Relaxed surfaces of Sr2ZrTiN4 (P4mm)

Miller indices refer to the conventional cell with roughly a = 4.0 Å, c = 8.0 Å. A slab's termination, or an adsorbate's site, needn't be the most stable one. Unless it was free, the lattice is the bulk crystal's, which may come from another functional.

A (001) slab (8 N, 4 Sr, 2 Ti and 2 Zr atoms), relaxed in r2SCAN with the first 5 atoms held:
16
Lattice="3.9576 0 0 0 3.9576 0 0 0 29.0236" pbc="T T F"
Ti 1.979 1.979 11.4
N 1.979 1.979 13.215
Sr 0 0 13.295
Sr 1.979 1.979 15.729
N 0 0 15.938
Sr 1.979 1.979 7.643
N 0 0 7.911
Zr 0 0 9.929
N 1.979 0 10.782
N 0 1.979 10.782
Zr 0 0 17.962
N 1.979 0 18.818
N 0 1.979 18.818
Ti 1.979 1.979 19.439
N 1.979 1.979 21.237
Sr 0 0 21.312

A (110) slab (16 N, 8 Sr, 4 Ti and 4 Zr atoms), relaxed in r2SCAN:
32
Lattice="5.5969 0 0 0 8.0288 0 0 0 26.5938" pbc="T T F"
N 0.889 3.464 8.035
Sr 5.594 1.041 9.065
Zr 2.616 3.097 9.052
Ti 0.11 4.686 9.239
N 0.107 6.552 9.193
Sr 2.798 6.701 9.222
N 2.717 1.174 9.384
N 4.215 4.022 10.359
N 1.478 4.18 10.556
Sr 2.856 1.024 11.949
N 0.041 1.226 11.909
Zr 0.043 3.222 11.899
Ti 2.877 4.698 11.887
N 2.89 6.506 11.899
Sr 0.079 6.647 11.878
N 1.464 4.038 13.316
N 4.263 4.038 13.278
Sr 0.058 1.024 14.645
N 2.84 1.226 14.685
Zr 2.841 3.222 14.695
Ti 0.078 4.698 14.707
N 0.092 6.506 14.695
Sr 2.877 6.647 14.716
N 4.276 4.18 16.038
N 1.416 4.022 16.235
N 5.515 1.174 17.21
Ti 2.908 4.686 17.355
N 2.906 6.552 17.4
Sr 5.596 6.701 17.372
Sr 2.796 1.041 17.528
Zr 5.414 3.097 17.541
N 3.687 3.464 18.559

A (100) slab (12 N, 6 Sr, 3 Ti and 3 Zr atoms), relaxed in r2SCAN with the first 8 atoms held:
24
Lattice="3.9576 0 0 0 8.0288 0 0 0 25.294" pbc="T T F"
Sr 1.979 0.969 11.658
N 0 4.056 11.658
Ti 1.979 4.669 11.658
N 1.979 6.484 11.658
N 0 1.178 13.636
Zr 0 3.198 13.636
N 1.979 4.056 13.636
Sr 0 6.564 13.636
N 0 4.098 7.644
Ti 1.979 4.786 7.785
Sr 1.979 0.929 7.884
N 1.979 6.545 8.032
N 0 1.201 9.547
Zr 0 3.248 9.597
N 1.979 4.09 9.66
Sr 0 6.56 9.691
Sr 1.979 1.013 15.566
N 0 3.989 15.672
Ti 1.979 4.614 15.706
N 1.979 6.455 15.713
N 0 1.157 17.21
Sr 0 6.686 17.384
Zr 0 3.082 17.579
N 1.979 3.99 17.655

A (101) slab (12 N, 6 Sr, 3 Ti and 3 Zr atoms), relaxed in r2SCAN with the first 8 atoms held:
24
Lattice="3.9576 0 0 0 8.9512 0 0 0 25.3506" pbc="T T F"
Sr 0 4.138 11.25
N 0 1.014 11.916
Ti 1.979 1.563 12.187
N 0 6.509 12.418
N 1.979 3.191 12.989
Zr 0 8.32 13.311
N 1.979 0.139 13.691
Sr 1.979 5.446 14.101
Sr 0 5.892 8.082
N 0 2.92 8.283
Ti 1.979 3.226 8.697
N 0 8.102 9.223
N 1.979 4.972 9.358
Zr 0 1.064 9.689
N 1.979 1.925 10.112
Sr 1.979 7.247 10.648
Sr 0 2.326 14.765
N 0 8.174 15.46
Ti 1.979 8.825 15.817
N 0 4.77 16.138
N 1.979 1.597 16.282
Zr 0 6.722 16.894
Sr 1.979 3.759 17.348
N 1.979 7.271 17.309
